Relaxed structures from a DFT study of these cases:
- the In-Pd pair (In on Ag's site and Pd on Ag's site) in Ag (Fm-3m); 108-site supercell
- In on Ag's site in Ag (Fm-3m); 108-site supercell
- Pd on Ag's site in Ag (Fm-3m); 108-site supercell

They can include metastable forms, forms that only their symmetry keeps from distorting, and reference structures, such as a clean host or a free molecule. Many lattices were held, and may come from another functional. Learned potentials proposed many of the starting structures, and made any amorphous part.

A supercell with Pd in place of Ag (107 Ag and 1 Pd atoms), relaxed in r2SCAN:
108
Lattice="0 -12.3201 0 -12.3201 0 0 0 0 -12.3201" pbc="T T T"
Ag -8.216 -12.318 -12.318
Ag -4.104 -12.318 -12.318
Ag 0 -12.306 -12.306
Ag -10.281 -10.267 -12.306
Ag -2.039 -10.267 -12.306
Ag -8.216 -8.215 -12.318
Ag -4.104 -8.215 -12.318
Ag 0 -8.228 -12.306
Ag -10.269 -6.163 -12.318
Ag -2.051 -6.163 -12.318
Ag -10.269 -2.051 -12.318
Ag -2.051 -2.051 -12.318
Ag -10.281 -12.306 -10.267
Ag -2.039 -12.306 -10.267
Ag -8.212 -10.267 -10.267
Ag -4.108 -10.267 -10.267
Pd 0 -10.267 -10.267
Ag -10.281 -8.228 -10.267
Ag -6.16 -8.213 -10.267
Ag -2.039 -8.228 -10.267
Ag -8.219 -6.165 -10.267
Ag -4.101 -6.165 -10.267
Ag 0 -6.159 -10.267
Ag -10.267 -4.107 -10.267
Ag -6.16 -4.107 -10.267
Ag -2.053 -4.107 -10.267
Ag 0 -2.055 -10.267
Ag -8.219 -2.048 -10.267
Ag -4.101 -2.048 -10.267
Ag -6.16 0 -10.267
Ag -8.216 -12.318 -8.215
Ag -4.104 -12.318 -8.215
Ag 0 -12.306 -8.228
Ag -10.281 -10.267 -8.228
Ag -6.16 -10.267 -8.213
Ag -2.039 -10.267 -8.228
Ag -8.216 -8.215 -8.215
Ag -4.104 -8.215 -8.215
Ag 0 -8.228 -8.228
Ag -10.269 -6.163 -8.215
Ag -6.16 -6.161 -8.214
Ag -2.051 -6.163 -8.215
Ag -8.215 -4.107 -8.214
Ag -4.106 -4.107 -8.214
Ag 0 -4.107 -8.213
Ag -10.269 -2.051 -8.215
Ag -6.16 -2.052 -8.214
Ag -2.051 -2.051 -8.215
Ag -10.269 -12.318 -6.163
Ag -2.051 -12.318 -6.163
Ag -8.219 -10.267 -6.165
Ag -4.101 -10.267 -6.165
Ag 0 -10.267 -6.159
Ag -10.269 -8.215 -6.163
Ag -6.16 -8.214 -6.161
Ag -2.051 -8.215 -6.163
Ag -8.215 -6.161 -6.161
Ag -4.106 -6.161 -6.161
Ag 0 -6.165 -6.165
Ag -10.268 -4.107 -6.161
Ag -6.16 -4.107 -6.16
Ag -2.052 -4.107 -6.161
Ag -8.215 -2.052 -6.161
Ag -4.106 -2.052 -6.161
Ag 0 -2.048 -6.165
Ag -6.16 0.001 -6.161
Ag -10.267 -10.267 -4.107
Ag -6.16 -10.267 -4.107
Ag -2.053 -10.267 -4.107
Ag -8.215 -8.214 -4.107
Ag -4.106 -8.214 -4.107
Ag 0 -8.213 -4.107
Ag -10.268 -6.161 -4.107
Ag -6.16 -6.16 -4.107
Ag -2.052 -6.161 -4.107
Ag -8.214 -4.107 -4.107
Ag -4.106 -4.107 -4.107
Ag 0 -4.107 -4.107
Ag -10.268 -2.052 -4.107
Ag -6.16 -2.053 -4.107
Ag -2.052 -2.052 -4.107
Ag -8.215 0.001 -4.107
Ag -4.106 0.001 -4.107
Ag 0 0 -4.107
Ag -10.269 -12.318 -2.051
Ag -2.051 -12.318 -2.051
Ag 0 -10.267 -2.055
Ag -10.269 -8.215 -2.051
Ag -6.16 -8.214 -2.052
Ag -2.051 -8.215 -2.051
Ag -8.215 -6.161 -2.052
Ag -4.106 -6.161 -2.052
Ag -10.268 -4.107 -2.052
Ag -6.16 -4.107 -2.053
Ag -2.052 -4.107 -2.052
Ag -8.215 -2.052 -2.052
Ag -4.106 -2.052 -2.052
Ag -6.16 0.001 -2.052
Ag -8.219 -10.267 -2.048
Ag -4.101 -10.267 -2.048
Ag 0 -6.165 -2.048
Ag 0 -2.048 -2.048
Ag -6.16 -10.267 0
Ag -6.16 -6.161 0.001
Ag -8.215 -4.107 0.001
Ag -4.106 -4.107 0.001
Ag 0 -4.107 0
Ag -6.16 -2.052 0.001

A supercell with In in place of Ag and Pd in place of Ag (106 Ag, 1 In and 1 Pd atoms), relaxed in r2SCAN:
108
Lattice="0 -12.3201 0 -12.3201 0 0 0 0 -12.3201" pbc="T T T"
Ag -4.107 -8.214 -12.318
Ag -6.16 -6.157 -12.317
Ag -2.052 -6.16 -12.318
Ag -8.214 -4.102 -12.316
Ag -4.11 -4.107 -12.317
Ag -6.165 -2.053 -12.316
Ag -10.265 -2.038 -12.307
Ag -8.229 -0.002 -12.307
Pd -10.291 -12.296 -10.267
In -12.261 -10.326 -10.267
Ag -8.225 -10.281 -10.267
Ag -4.116 -10.269 -10.267
Ag -10.249 -8.198 -10.267
Ag -6.167 -8.215 -10.267
Ag -2.05 -8.217 -10.267
Ag -12.318 -6.151 -10.267
Ag -8.211 -6.155 -10.267
Ag -4.105 -6.161 -10.267
Ag -10.263 -4.105 -10.267
Ag -6.166 -4.101 -10.267
Ag -2.052 -4.1 -10.267
Ag -4.111 -2.056 -10.267
Ag -12.306 -2.041 -10.267
Ag -8.233 -2.034 -10.267
Ag -6.162 -0.004 -10.267
Ag -2.069 -0.017 -10.267
Ag -10.241 -10.273 -8.184
Ag -6.165 -10.269 -8.211
Ag -2.061 -10.272 -8.204
Ag -12.315 -8.206 -8.204
Ag -8.209 -8.21 -8.211
Ag -4.107 -8.214 -8.216
Ag -10.264 -6.157 -8.212
Ag -6.16 -6.157 -8.216
Ag -2.052 -6.16 -8.216
Ag -12.317 -4.102 -8.211
Ag -8.214 -4.102 -8.217
Ag -4.11 -4.107 -8.216
Ag -6.165 -2.053 -8.217
Ag -2.056 -2.057 -8.211
Ag -10.265 -2.038 -8.226
Ag -12.313 -0.026 -8.184
Ag -8.229 -0.002 -8.226
Ag -4.11 -0.003 -8.212
Ag -8.205 -10.268 -6.152
Ag -4.11 -10.267 -6.161
Ag -10.263 -8.211 -6.157
Ag -6.158 -8.212 -6.16
Ag -2.054 -8.212 -6.162
Ag -8.211 -6.155 -6.161
Ag -4.108 -6.159 -6.162
Ag 0 -6.157 -6.161
Ag -10.266 -4.102 -6.165
Ag -6.161 -4.106 -6.162
Ag -2.055 -4.109 -6.16
Ag -8.213 -2.054 -6.163
Ag -4.112 -2.056 -6.161
Ag 0.001 -2.062 -6.152
Ag -6.165 -0.001 -6.165
Ag -2.056 -0.004 -6.157
Ag 0 -10.267 -6.147
Ag -10.261 -0.005 -6.147
Ag -10.259 -10.265 -4.107
Ag -6.156 -10.266 -4.107
Ag -2.062 -10.266 -4.107
Ag -8.207 -8.208 -4.107
Ag -4.107 -8.212 -4.107
Ag -0.001 -8.205 -4.107
Ag -10.266 -6.154 -4.107
Ag -6.158 -6.158 -4.107
Ag -2.055 -6.159 -4.107
Ag -8.212 -4.105 -4.107
Ag -4.109 -4.109 -4.107
Ag -0.001 -4.111 -4.107
Ag -10.264 -2.061 -4.107
Ag -6.162 -2.055 -4.107
Ag -2.058 -2.059 -4.107
Ag -8.206 -0.003 -4.107
Ag -4.113 -0.001 -4.107
Ag -0.002 -0.007 -4.107
Ag -8.205 -10.268 -2.062
Ag -4.11 -10.267 -2.052
Ag 0 -10.267 -2.066
Ag -10.263 -8.211 -2.057
Ag -6.158 -8.212 -2.053
Ag -2.054 -8.212 -2.051
Ag -8.211 -6.155 -2.053
Ag -4.108 -6.159 -2.052
Ag 0 -6.157 -2.052
Ag -6.161 -4.106 -2.051
Ag -2.055 -4.109 -2.053
Ag -8.213 -2.054 -2.051
Ag -4.112 -2.056 -2.053
Ag 0.001 -2.062 -2.062
Ag -10.261 -0.005 -2.066
Ag -2.056 -0.004 -2.057
Ag -10.266 -4.102 -2.048
Ag -6.165 -0.001 -2.048
Ag -10.241 -10.273 -0.029
Ag -6.165 -10.269 -0.002
Ag -2.061 -10.272 -0.009
Ag -12.315 -8.206 -0.009
Ag -8.209 -8.21 -0.003
Ag -10.264 -6.157 -0.001
Ag -12.317 -4.102 -0.002
Ag -2.056 -2.057 -0.003
Ag -12.313 -0.026 -0.029
Ag -4.11 -0.003 -0.001

A supercell with In in place of Ag and Pd in place of Ag (106 Ag, 1 In and 1 Pd atoms), relaxed in r2SCAN:
108
Lattice="0 -12.3201 0 -12.3201 0 0 0 0 -12.3201" pbc="T T T"
Ag -4.113 -12.31 -12.31
Ag -6.146 -10.267 -12.311
Ag -4.113 -8.224 -12.31
Ag -6.146 -12.311 -10.267
Ag -8.207 -10.267 -10.267
Pd -4.124 -10.267 -10.267
In -0.001 -10.267 -10.267
Ag -10.248 -8.195 -10.267
Ag -6.146 -8.222 -10.267
Ag -2.089 -8.213 -10.267
Ag -8.203 -6.16 -10.267
Ag -4.111 -6.155 -10.267
Ag -0.007 -6.158 -10.267
Ag -10.262 -4.107 -10.267
Ag -6.159 -4.107 -10.267
Ag -2.059 -4.107 -10.267
Ag -8.203 -2.053 -10.267
Ag -4.111 -2.059 -10.267
Ag -0.007 -2.055 -10.267
Ag -10.248 -0.018 -10.267
Ag -2.089 0 -10.267
Ag -4.113 -12.31 -8.224
Ag -10.248 -10.267 -8.195
Ag -6.146 -10.267 -8.222
Ag -2.089 -10.267 -8.213
Ag -8.206 -8.212 -8.212
Ag -4.113 -8.224 -8.224
Ag -0.004 -8.199 -8.199
Ag -10.264 -6.158 -8.212
Ag -6.158 -6.159 -8.214
Ag -2.058 -6.16 -8.214
Ag -8.21 -4.107 -8.213
Ag -4.109 -4.107 -8.212
Ag -0.001 -4.107 -8.209
Ag -10.264 -2.055 -8.212
Ag -6.158 -2.054 -8.214
Ag -2.058 -2.053 -8.214
Ag -8.206 -0.002 -8.212
Ag -0.004 -0.014 -8.199
Ag -8.203 -10.267 -6.16
Ag -4.111 -10.267 -6.155
Ag -0.007 -10.267 -6.158
Ag -10.264 -8.212 -6.158
Ag -6.158 -8.214 -6.159
Ag -2.058 -8.214 -6.16
Ag -8.21 -6.159 -6.159
Ag -4.107 -6.163 -6.163
Ag -0.001 -6.158 -6.158
Ag -10.266 -4.107 -6.158
Ag -6.158 -4.107 -6.159
Ag -2.053 -4.107 -6.159
Ag -8.21 -2.054 -6.159
Ag -0.001 -2.055 -6.158
Ag -4.107 -2.05 -6.163
Ag -10.264 -0.002 -6.158
Ag -6.158 0.001 -6.159
Ag -2.058 0 -6.16
Ag -10.262 -10.267 -4.107
Ag -6.159 -10.267 -4.107
Ag -2.059 -10.267 -4.107
Ag -8.21 -8.213 -4.107
Ag -4.109 -8.212 -4.107
Ag -0.001 -8.209 -4.107
Ag -10.266 -6.158 -4.107
Ag -6.158 -6.159 -4.107
Ag -2.053 -6.159 -4.107
Ag -8.212 -4.107 -4.107
Ag -4.105 -4.107 -4.107
Ag 0 -4.107 -4.107
Ag -10.266 -2.056 -4.107
Ag -6.158 -2.054 -4.107
Ag -2.053 -2.054 -4.107
Ag -8.21 0 -4.107
Ag -4.109 -0.001 -4.107
Ag -0.001 -0.004 -4.107
Ag -8.203 -10.267 -2.053
Ag -4.111 -10.267 -2.059
Ag -0.007 -10.267 -2.055
Ag -10.264 -8.212 -2.055
Ag -6.158 -8.214 -2.054
Ag -2.058 -8.214 -2.053
Ag -8.21 -6.159 -2.054
Ag -0.001 -6.158 -2.055
Ag -10.266 -4.107 -2.056
Ag -6.158 -4.107 -2.054
Ag -2.053 -4.107 -2.054
Ag -8.21 -2.054 -2.054
Ag -0.001 -2.055 -2.055
Ag -10.264 -0.002 -2.055
Ag -6.158 0.001 -2.054
Ag -2.058 0 -2.053
Ag -4.107 -6.163 -2.05
Ag -4.107 -2.05 -2.05
Ag -10.248 -10.267 -0.018
Ag -2.089 -10.267 0
Ag -8.206 -8.212 -0.002
Ag -0.004 -8.199 -0.014
Ag -10.264 -6.158 -0.002
Ag -6.158 -6.159 0.001
Ag -2.058 -6.16 0
Ag -8.21 -4.107 0
Ag -4.109 -4.107 -0.001
Ag -0.001 -4.107 -0.004
Ag -10.264 -2.055 -0.002
Ag -6.158 -2.054 0.001
Ag -2.058 -2.053 0
Ag -8.206 -0.002 -0.002
Ag -0.004 -0.014 -0.014

A supercell with In in place of Ag and Pd in place of Ag (106 Ag, 1 In and 1 Pd atoms), relaxed in r2SCAN:
108
Lattice="0 -12.3201 0 -12.3201 0 0 0 0 -12.3201" pbc="T T T"
Ag -6.159 -6.159 -12.319
Ag -4.107 -4.107 -12.319
Ag -8.212 -10.27 -10.272
Ag -4.119 -10.268 -10.265
In 0 -10.267 -10.268
Ag -10.252 -8.2 -10.272
Ag -6.165 -8.21 -10.266
Ag -2.068 -8.199 -10.262
Ag -8.212 -6.156 -10.267
Ag -4.109 -6.157 -10.264
Ag -12.319 -6.147 -10.265
Ag -10.261 -4.097 -10.274
Ag -6.161 -4.106 -10.267
Ag -2.056 -4.102 -10.266
Ag -12.317 -2.055 -10.272
Ag -8.213 -2.054 -10.273
Ag -4.111 -2.055 -10.267
Ag -10.249 -0.017 -10.273
Ag -6.169 -0.006 -10.274
Ag -2.067 -0.015 -10.272
Ag -10.251 -10.266 -8.193
Ag -6.168 -10.269 -8.208
Ag -2.071 -10.267 -8.194
Ag -8.216 -8.212 -8.211
Ag -4.112 -8.213 -8.211
Ag 0 -8.196 -8.194
Ag -10.265 -6.153 -8.211
Ag -6.162 -6.158 -8.214
Ag -2.054 -6.155 -8.211
Ag -12.317 -4.099 -8.208
Ag -8.212 -4.103 -8.214
Ag -4.109 -4.105 -8.214
Ag -10.263 -2.053 -8.211
Ag -6.164 -2.054 -8.214
Ag -2.055 -2.051 -8.211
Ag -8.214 -0.003 -8.211
Ag -4.113 -0.002 -8.211
Ag -0.001 -0.016 -8.193
Ag -8.213 -10.27 -6.152
Ag -4.113 -10.269 -6.157
Ag -10.264 -8.215 -6.15
Ag -6.163 -8.214 -6.159
Ag -2.056 -8.211 -6.157
Ag -12.318 -6.153 -6.157
Ag -8.212 -6.157 -6.159
Ag -4.108 -6.158 -6.162
Ag -10.264 -4.099 -6.152
Ag -6.161 -4.106 -6.16
Ag -2.052 -4.104 -6.159
Ag -12.317 -2.054 -6.152
Ag -8.212 -2.054 -6.154
Ag -4.11 -2.054 -6.159
Ag -10.262 -0.005 -6.154
Ag -6.168 -0.002 -6.152
Ag -2.051 -0.003 -6.15
Ag -12.318 -10.269 -6.144
Ag -10.257 -10.282 -4.092
Ag -6.161 -10.27 -4.105
Ag -2.059 -10.269 -4.105
Ag -12.318 -8.208 -4.105
Ag -8.211 -8.215 -4.105
Ag -4.11 -8.214 -4.109
Ag -10.264 -6.157 -4.107
Ag -6.159 -6.16 -4.108
Ag -2.053 -6.157 -4.109
Ag -12.317 -4.106 -4.105
Ag -8.211 -4.106 -4.104
Ag -4.107 -4.108 -4.108
Ag -6.16 -2.056 -4.104
Ag -2.052 -2.056 -4.105
Ag -10.263 -2.046 -4.092
Ag -12.305 -0.009 -4.092
Ag -8.221 -0.003 -4.092
Ag -4.11 -0.003 -4.107
Ag -12.307 -10.28 -2.063
Ag -8.219 -10.282 -2.058
Ag -4.111 -10.267 -2.057
Ag -10.263 -8.208 -2.058
Ag -6.163 -8.219 -2.055
Ag -2.052 -8.214 -2.057
Ag -8.208 -6.16 -2.054
Ag -4.108 -6.159 -2.054
Ag 0 -6.156 -2.057
Ag -10.264 -4.111 -2.055
Ag -6.162 -4.104 -2.052
Ag -2.048 -4.104 -2.055
Ag -4.107 -2.058 -2.054
Ag -12.304 -2.047 -2.058
Ag -8.223 -2.043 -2.054
Pd -10.26 -0.007 -2.061
Ag -6.155 -0.003 -2.055
Ag -2.059 -0.004 -2.058
Ag -10.254 -10.28 -0.039
Ag -6.163 -10.27 -0.007
Ag -2.072 -10.266 -0.017
Ag -8.212 -8.214 -0.005
Ag -4.11 -8.212 0
Ag 0 -8.195 -0.017
Ag -10.264 -6.157 -0.002
Ag -2.054 -6.157 0
Ag -12.317 -4.103 -0.007
Ag -8.211 -4.106 -0.002
Ag -6.16 -2.056 -0.002
Ag -2.053 -2.054 -0.005
Ag -10.262 -2.043 -0.021
Ag -12.306 -0.013 -0.039
Ag -8.224 -0.005 -0.021
Ag -4.11 -0.003 -0.002
